Crystal record: Ba2Cd2As2O (I4/mmm)

Ba2Cd2As2O was derived from Ba2Ca2As2O (I4/mmm; itself a constructed crystal) by replacing Ca by Cd.

How was it computed?
The geometry is from r2SCAN (VASP, 520 eV cutoff) under symmetry constraints. Values from PBEsol (VASP) and the machine-learned potential MACE-MPA-0 follow a separate relaxation.

Computing times, on virtual CPUs of a shared Intel Xeon server
Method | k-points | One run
r2SCAN (VASP) | 9×9×9 | not given
r2SCAN (GPAW) | 9×9×9 | 20 min on 8 CPUs
PBEsol (VASP) | 9×9×9 | not given
MS-PBEl (VASP) | 9×9×9 | not given
HSE06 (VASP) | 8×8×8 | not given
MACE-MPA-0 | n/a | under 1 s on 1 CPU
One run is the wall time to compute the 7-atom cell from scratch, at fixed geometry with those k-points, plus any analysis of its bands, orbitals and charges, which differs between methods. HSE06 (VASP) takes its exact exchange from every second k-point along each axis.

A machine-learned potential finds that this structure, once disturbed, distorts and gains at least 51 meV per atom. The density of states is a broadened average over interpolated bands, and can be 20% or more from the value at the Fermi level itself.

Where are the atoms?
The crystal is tetragonal (I4/mmm). Its primitive cell in JSON:
{"lattice_angstrom": [[0.0, -4.6772, 0.0], [-4.6772, 0.0, 0.0], [2.3386, -2.3386, -8.289]], "species": ["O", "Cd", "Cd", "As", "As", "Ba", "Ba"], "fractional": [[0.0, 0.0, 0.0], [0.5, 0.0, 0.0], [0.0, 0.5, 0.0], [0.3808, 0.6192, 0.2384], [0.6192, 0.3808, 0.7616], [0.1598, 0.8402, 0.6805], [0.8402, 0.1598, 0.3195]]}

What does the calculation predict?
Property | r2SCAN | PBEsol | MACE-MPA-0
Formation energy (eV/atom) | −1.149 | −0.982 | −0.983
Volume per atom (Å³) | 25.90 | 25.11 | 26.27
Bulk modulus (GPa) | n/a | n/a | 46
Density of states at E_F (states/eV per atom) | 0.09 | 0.15 | n/a

It has no band gap in r2SCAN, and the states at the Fermi level are mainly As p.

What is known of its stability?
At 0 K, MACE-MPA-0 finds it unstable, with imaginary vibration in a supercell of 56 atoms (down to 61i cm⁻¹).